Computed properties of Sb4SeS2 (R-3m)

Sb4SeS2 was built from Bi4SeS2 (R-3m; itself a constructed crystal) by replacing Bi by Sb.

How was it computed?
The geometry is from r2SCAN+rVV10 (our DFT code, 500 eV cutoff) under symmetry constraints. Values from rVV10 (our DFT code) follow a separate relaxation.

Computing times, on virtual CPUs of a shared AMD EPYC server
Method | k-points | One run
r2SCAN+rVV10 (our DFT code) | 10×10×10 | 2.5 min on 1 CPU
r2SCAN+rVV10 (VASP) | 10×10×10 | not given
rVV10 (our DFT code) | 10×10×10 | 79 s on 1 CPU
r2SCAN+SOC (our DFT code) | 10×10×10 | 1.9 min on 4 CPUs
mBEEF (VASP) | 10×10×10 | not given
HSE06 (our DFT code) | 10×10×10 | 59 s on 16 CPUs
One run is the wall time to compute the 7-atom cell from scratch, at fixed geometry with those k-points, plus any analysis of its bands, orbitals and charges, which differs between methods.

The formation energy's elemental references include the S8 molecule.

What does the calculation predict?
Property | r2SCAN+rVV10 | rVV10
Formation energy (eV/atom) | −0.182 | −0.213
Volume per atom (Å³) | 27.05 | 28.08

It has no band gap in r2SCAN+rVV10.

Where are the atoms?
The crystal is trigonal (R-3m). Its primitive cell in POSCAR format:
Sb4SeS2
1.0
2.0294 3.5151 0
-2.0294 3.5151 0
0 -2.3434 13.2732
S Se Sb
2 1 4
Direct
0.4139 0.4139 0.2418
0.5861 0.5861 0.7582
0 0 0
0.1464 0.1464 0.4393
0.8536 0.8536 0.5607
0.2868 0.2868 0.8603
0.7132 0.7132 0.1397